Relaxed structures from a DFT study of SiBrCl3 adsorbed on Si-terminated NbSi2(10-12)

They can include metastable forms and reference structures, such as a clean host or a free molecule. Learned potentials proposed many of the starting structures, and made any amorphous part.

A slab (BrCl3Nb27Si61), relaxed in rev-vdW-DF2 with the first 45 atoms held:
92
Lattice="14.3393 0 0 -4.658 10.7008 0 0 0 27.5" pbc="T T F"
Si 10.837 1.617 6
Si 6.56 2.243 6.037
Si -0.275 5.184 6
Si 9.787 5.81 6.037
Si 2.952 8.751 6
Si -1.325 9.377 6.037
Si 13.782 0.504 6.487
Si 2.67 4.071 6.487
Si 5.897 7.638 6.487
Nb 8.364 0.541 6.881
Si 4.105 1.081 6.863
Nb 11.592 4.108 6.881
Si 7.332 4.648 6.863
Nb 0.479 7.674 6.881
Si 10.559 8.215 6.863
Nb 0.284 2.986 7.313
Nb 3.511 6.553 7.313
Nb 6.738 10.12 7.313
Nb 1.702 0.082 7.744
Nb 4.929 3.648 7.744
Nb 8.156 7.215 7.744
Si 9.119 3.031 7.763
Si -1.993 6.598 7.763
Si 1.234 10.165 7.763
Si 12.238 1.901 8.138
Si 1.126 5.468 8.138
Si 4.353 9.035 8.138
Si 6.803 2.023 8.588
Si 2.526 2.649 8.626
Si 10.03 5.59 8.588
Si 5.753 6.216 8.626
Si -1.082 9.157 8.588
Si 8.981 9.783 8.626
Si 9.748 0.911 9.076
Si -1.364 4.478 9.076
Si 1.863 8.045 9.076
Nb 4.331 0.947 9.47
Si 0.071 1.487 9.451
Nb 7.558 4.514 9.47
Si 3.298 5.054 9.451
Nb 10.785 8.081 9.47
Si 6.525 8.621 9.451
Nb 10.589 3.393 9.901
Nb -0.523 6.96 9.901
Nb 2.704 10.526 9.901
Nb 12.006 0.494 10.307
Si 5.085 3.425 10.323
Nb 0.894 4.061 10.31
Si 8.312 6.991 10.323
Nb 4.121 7.627 10.31
Si -2.8 10.557 10.323
Si 8.221 2.304 10.712
Si 11.448 5.87 10.712
Si 0.336 9.438 10.712
Si 12.835 3.067 11.175
Si 1.723 6.637 11.182
Si 4.95 10.203 11.18
Si 2.726 2.431 11.256
Si 5.953 5.998 11.258
Si 9.178 9.565 11.259
Si 5.707 1.326 11.711
Si 8.934 4.893 11.711
Si -2.176 8.458 11.709
Nb 0.31 1.384 12.034
Nb 3.537 4.951 12.036
Nb 6.764 8.519 12.034
Si 10.461 1.902 12.217
Si -0.651 5.47 12.216
Si 2.578 9.036 12.217
Nb 3.357 0.203 12.409
Nb 6.584 3.771 12.41
Nb 9.812 7.337 12.408
Si 12.263 0.237 12.939
Nb 7.967 0.887 12.867
Si 1.153 3.795 12.947
Nb 11.194 4.455 12.866
Si 4.383 7.365 12.946
Nb 0.081 8.021 12.867
Si 4.201 2.637 13.209
Si 7.432 6.207 13.21
Si -3.677 9.77 13.207
Si 12.832 2.623 13.572
Si 8.92 3.299 13.609
Si 1.701 6.171 13.578
Si -2.194 6.865 13.609
Si 4.939 9.745 13.576
Si 1.035 10.432 13.607
Cl 8.062 9.091 16.388
Br 0.109 1.386 16.632
Cl 10.981 1.209 16.661
Si 12.67 0.234 17.257
Cl 12.66 0.033 19.283

A slab (BrCl3Nb27Si61), relaxed in rev-vdW-DF2 with the first 45 atoms held:
92
Lattice="14.3393 0 0 -4.658 10.7008 0 0 0 27.5" pbc="T T F"
Si 10.837 1.617 6
Si 6.56 2.243 6.037
Si -0.275 5.184 6
Si 9.787 5.81 6.037
Si 2.952 8.751 6
Si -1.325 9.377 6.037
Si 13.782 0.504 6.487
Si 2.67 4.071 6.487
Si 5.897 7.638 6.487
Nb 8.364 0.541 6.881
Si 4.105 1.081 6.863
Nb 11.592 4.108 6.881
Si 7.332 4.648 6.863
Nb 0.479 7.674 6.881
Si 10.559 8.215 6.863
Nb 0.284 2.986 7.313
Nb 3.511 6.553 7.313
Nb 6.738 10.12 7.313
Nb 1.702 0.082 7.744
Nb 4.929 3.648 7.744
Nb 8.156 7.215 7.744
Si 9.119 3.031 7.763
Si -1.993 6.598 7.763
Si 1.234 10.165 7.763
Si 12.238 1.901 8.138
Si 1.126 5.468 8.138
Si 4.353 9.035 8.138
Si 6.803 2.023 8.588
Si 2.526 2.649 8.626
Si 10.03 5.59 8.588
Si 5.753 6.216 8.626
Si -1.082 9.157 8.588
Si 8.981 9.783 8.626
Si 9.748 0.911 9.076
Si -1.364 4.478 9.076
Si 1.863 8.045 9.076
Nb 4.331 0.947 9.47
Si 0.071 1.487 9.451
Nb 7.558 4.514 9.47
Si 3.298 5.054 9.451
Nb 10.785 8.081 9.47
Si 6.525 8.621 9.451
Nb 10.589 3.393 9.901
Nb -0.523 6.96 9.901
Nb 2.704 10.526 9.901
Nb 12.006 0.494 10.307
Si 5.085 3.425 10.323
Nb 0.894 4.061 10.31
Si 8.312 6.991 10.323
Nb 4.121 7.627 10.309
Si -2.8 10.558 10.323
Si 8.221 2.304 10.712
Si 11.448 5.87 10.711
Si 0.336 9.438 10.712
Si 12.835 3.067 11.175
Si 1.723 6.637 11.182
Si 4.95 10.203 11.179
Si 2.725 2.431 11.256
Si 5.953 5.998 11.259
Si 9.178 9.565 11.259
Si 5.708 1.326 11.71
Si 8.934 4.893 11.711
Si -2.175 8.458 11.708
Nb 0.309 1.383 12.035
Nb 3.537 4.951 12.036
Nb 6.764 8.518 12.034
Si 10.462 1.902 12.218
Si -0.65 5.47 12.216
Si 2.578 9.036 12.217
Nb 3.358 0.203 12.409
Nb 6.584 3.771 12.41
Nb 9.813 7.337 12.408
Si 12.262 0.236 12.938
Nb 7.967 0.887 12.866
Si 1.154 3.795 12.947
Nb 11.194 4.456 12.865
Si 4.382 7.364 12.946
Nb 0.081 8.021 12.867
Si 4.201 2.638 13.209
Si 7.432 6.207 13.21
Si -3.675 9.77 13.206
Si 12.831 2.624 13.57
Si 8.919 3.299 13.608
Si 1.7 6.17 13.578
Si -2.194 6.866 13.609
Si 4.939 9.745 13.575
Si 1.035 10.432 13.607
Cl 8.187 9.035 16.371
Cl 0.095 1.244 16.581
Br 10.965 1.23 16.709
Si 12.825 0.176 17.248
Cl 8.291 10.671 19.269

A slab (BrCl3Nb27Si61), relaxed in rev-vdW-DF2 with the first 45 atoms held:
92
Lattice="14.3393 0 0 -4.658 10.7008 0 0 0 27.5" pbc="T T F"
Si 10.837 1.617 6
Si 6.56 2.243 6.037
Si -0.275 5.184 6
Si 9.787 5.81 6.037
Si 2.952 8.751 6
Si -1.325 9.377 6.037
Si 13.782 0.504 6.487
Si 2.67 4.071 6.487
Si 5.897 7.638 6.487
Nb 8.364 0.541 6.881
Si 4.105 1.081 6.863
Nb 11.592 4.108 6.881
Si 7.332 4.648 6.863
Nb 0.479 7.674 6.881
Si 10.559 8.215 6.863
Nb 0.284 2.986 7.313
Nb 3.511 6.553 7.313
Nb 6.738 10.12 7.313
Nb 1.702 0.082 7.744
Nb 4.929 3.648 7.744
Nb 8.156 7.215 7.744
Si 9.119 3.031 7.763
Si -1.993 6.598 7.763
Si 1.234 10.165 7.763
Si 12.238 1.901 8.138
Si 1.126 5.468 8.138
Si 4.353 9.035 8.138
Si 6.803 2.023 8.588
Si 2.526 2.649 8.626
Si 10.03 5.59 8.588
Si 5.753 6.216 8.626
Si -1.082 9.157 8.588
Si 8.981 9.783 8.626
Si 9.748 0.911 9.076
Si -1.364 4.478 9.076
Si 1.863 8.045 9.076
Nb 4.331 0.947 9.47
Si 0.071 1.487 9.451
Nb 7.558 4.514 9.47
Si 3.298 5.054 9.451
Nb 10.785 8.081 9.47
Si 6.525 8.621 9.451
Nb 10.589 3.393 9.901
Nb -0.523 6.96 9.901
Nb 2.704 10.526 9.901
Nb 12.006 0.493 10.309
Si 5.085 3.425 10.323
Nb 0.894 4.061 10.31
Si 8.312 6.992 10.324
Nb 4.121 7.627 10.31
Si -2.8 10.559 10.322
Si 8.221 2.305 10.712
Si 11.448 5.87 10.717
Si 0.335 9.438 10.711
Si 12.835 3.068 11.171
Si 1.723 6.636 11.182
Si 4.951 10.204 11.182
Si 2.727 2.432 11.256
Si 5.954 5.998 11.257
Si 9.181 9.565 11.257
Si 5.708 1.326 11.711
Si 8.939 4.893 11.708
Si -2.175 8.463 11.705
Nb 0.312 1.383 12.033
Nb 3.537 4.95 12.036
Nb 6.765 8.518 12.036
Si 10.463 1.898 12.217
Si -0.65 5.469 12.221
Si 2.577 9.036 12.215
Nb 3.357 0.205 12.409
Nb 6.584 3.772 12.409
Nb 9.811 7.339 12.412
Si 12.27 0.226 12.945
Nb 7.966 0.885 12.865
Si 1.152 3.795 12.948
Nb 11.197 4.453 12.874
Si 4.383 7.357 12.946
Nb 0.082 8.022 12.866
Si 4.202 2.637 13.208
Si 7.435 6.204 13.208
Si -3.681 9.772 13.21
Si 12.836 2.611 13.554
Si 8.913 3.296 13.598
Si 1.698 6.169 13.579
Si -2.193 6.88 13.6
Si 4.919 9.727 13.575
Si 1.034 10.431 13.607
Cl 10.673 1.39 16.53
Br 11.392 4.781 16.799
Cl -0.493 2.317 16.897
Si 11.917 2.733 17.432
Cl 11.739 2.57 19.454

A slab (BrCl3Nb27Si61), relaxed in rev-vdW-DF2 with the first 45 atoms held:
92
Lattice="14.3393 0 0 -4.658 10.7008 0 0 0 27.5" pbc="T T F"
Si 10.837 1.617 6
Si 6.56 2.243 6.037
Si -0.275 5.184 6
Si 9.787 5.81 6.037
Si 2.952 8.751 6
Si -1.325 9.377 6.037
Si 13.782 0.504 6.487
Si 2.67 4.071 6.487
Si 5.897 7.638 6.487
Nb 8.364 0.541 6.881
Si 4.105 1.081 6.863
Nb 11.592 4.108 6.881
Si 7.332 4.648 6.863
Nb 0.479 7.674 6.881
Si 10.559 8.215 6.863
Nb 0.284 2.986 7.313
Nb 3.511 6.553 7.313
Nb 6.738 10.12 7.313
Nb 1.702 0.082 7.744
Nb 4.929 3.648 7.744
Nb 8.156 7.215 7.744
Si 9.119 3.031 7.763
Si -1.993 6.598 7.763
Si 1.234 10.165 7.763
Si 12.238 1.901 8.138
Si 1.126 5.468 8.138
Si 4.353 9.035 8.138
Si 6.803 2.023 8.588
Si 2.526 2.649 8.626
Si 10.03 5.59 8.588
Si 5.753 6.216 8.626
Si -1.082 9.157 8.588
Si 8.981 9.783 8.626
Si 9.748 0.911 9.076
Si -1.364 4.478 9.076
Si 1.863 8.045 9.076
Nb 4.331 0.947 9.47
Si 0.071 1.487 9.451
Nb 7.558 4.514 9.47
Si 3.298 5.054 9.451
Nb 10.785 8.081 9.47
Si 6.525 8.621 9.451
Nb 10.589 3.393 9.901
Nb -0.523 6.96 9.901
Nb 2.704 10.526 9.901
Nb 12.006 0.493 10.31
Si 5.085 3.424 10.323
Nb 0.894 4.061 10.307
Si 8.312 6.992 10.323
Nb 4.121 7.628 10.31
Si -2.801 10.558 10.323
Si 8.221 2.304 10.712
Si 11.448 5.871 10.712
Si 0.336 9.437 10.711
Si 12.835 3.069 11.179
Si 1.723 6.634 11.175
Si 4.95 10.204 11.182
Si 2.724 2.431 11.259
Si 5.953 5.998 11.256
Si 9.18 9.565 11.258
Si 5.71 1.324 11.708
Si 8.935 4.893 11.71
Si -2.178 8.46 11.711
Nb 0.309 1.385 12.034
Nb 3.536 4.95 12.035
Nb 6.764 8.518 12.036
Si 10.463 1.902 12.216
Si -0.651 5.468 12.218
Si 2.577 9.037 12.216
Nb 3.358 0.203 12.408
Nb 6.585 3.77 12.409
Nb 9.811 7.338 12.41
Si 12.267 0.23 12.947
Nb 7.966 0.887 12.867
Si 1.15 3.802 12.939
Nb 11.194 4.454 12.866
Si 4.381 7.362 12.947
Nb 0.082 8.023 12.866
Si 4.21 2.636 13.206
Si 7.428 6.204 13.209
Si -3.681 9.774 13.21
Si 12.823 2.61 13.575
Si 8.921 3.298 13.607
Si 1.718 6.189 13.571
Si -2.193 6.866 13.608
Si 4.927 9.737 13.578
Si 1.033 10.433 13.608
Cl 1.621 1.843 16.368
Cl 3.31 4.696 16.582
Br -0.157 4.803 16.715
Si 1.666 3.683 17.249
Cl 1.785 3.467 19.27

A slab (BrCl3Nb27Si61), relaxed in rev-vdW-DF2 with the first 45 atoms held:
92
Lattice="14.3393 0 0 -4.658 10.7008 0 0 0 27.5" pbc="T T F"
Si 10.837 1.617 6
Si 6.56 2.243 6.037
Si -0.275 5.184 6
Si 9.787 5.81 6.037
Si 2.952 8.751 6
Si -1.325 9.377 6.037
Si 13.782 0.504 6.487
Si 2.67 4.071 6.487
Si 5.897 7.638 6.487
Nb 8.364 0.541 6.881
Si 4.105 1.081 6.863
Nb 11.592 4.108 6.881
Si 7.332 4.648 6.863
Nb 0.479 7.674 6.881
Si 10.559 8.215 6.863
Nb 0.284 2.986 7.313
Nb 3.511 6.553 7.313
Nb 6.738 10.12 7.313
Nb 1.702 0.082 7.744
Nb 4.929 3.648 7.744
Nb 8.156 7.215 7.744
Si 9.119 3.031 7.763
Si -1.993 6.598 7.763
Si 1.234 10.165 7.763
Si 12.238 1.901 8.138
Si 1.126 5.468 8.138
Si 4.353 9.035 8.138
Si 6.803 2.023 8.588
Si 2.526 2.649 8.626
Si 10.03 5.59 8.588
Si 5.753 6.216 8.626
Si -1.082 9.157 8.588
Si 8.981 9.783 8.626
Si 9.748 0.911 9.076
Si -1.364 4.478 9.076
Si 1.863 8.045 9.076
Nb 4.331 0.947 9.47
Si 0.071 1.487 9.451
Nb 7.558 4.514 9.47
Si 3.298 5.054 9.451
Nb 10.785 8.081 9.47
Si 6.525 8.621 9.451
Nb 10.589 3.393 9.901
Nb -0.523 6.96 9.901
Nb 2.704 10.526 9.901
Nb 12.007 0.494 10.31
Si 5.085 3.425 10.323
Nb 0.894 4.06 10.31
Si 8.312 6.991 10.323
Nb 4.121 7.628 10.307
Si -2.8 10.559 10.323
Si 8.221 2.303 10.711
Si 11.448 5.871 10.712
Si 0.335 9.438 10.712
Si 12.835 3.07 11.182
Si 1.723 6.636 11.179
Si 4.95 10.2 11.175
Si 2.726 2.431 11.258
Si 5.951 5.998 11.259
Si 9.18 9.565 11.256
Si 5.707 1.326 11.711
Si 8.936 4.891 11.709
Si -2.177 8.46 11.71
Nb 0.31 1.384 12.036
Nb 3.536 4.952 12.034
Nb 6.763 8.517 12.035
Si 10.461 1.903 12.216
Si -0.65 5.469 12.216
Si 2.576 9.036 12.218
Nb 3.357 0.204 12.41
Nb 6.585 3.77 12.409
Nb 9.811 7.337 12.41
Si 12.266 0.228 12.947
Nb 7.967 0.889 12.865
Si 1.155 3.796 12.947
Nb 11.193 4.454 12.867
Si 4.377 7.37 12.939
Nb 0.082 8.021 12.866
Si 4.205 2.64 13.21
Si 7.435 6.203 13.207
Si -3.684 9.771 13.208
Si 12.812 2.603 13.578
Si 8.918 3.299 13.608
Si 1.709 6.176 13.574
Si -2.192 6.865 13.607
Si 4.945 9.756 13.57
Si 1.034 10.433 13.608
Cl 4.821 5.462 16.384
Cl 6.459 8.344 16.6
Br 2.99 8.393 16.7
Si 4.826 7.306 17.256
Cl 4.93 7.104 19.279
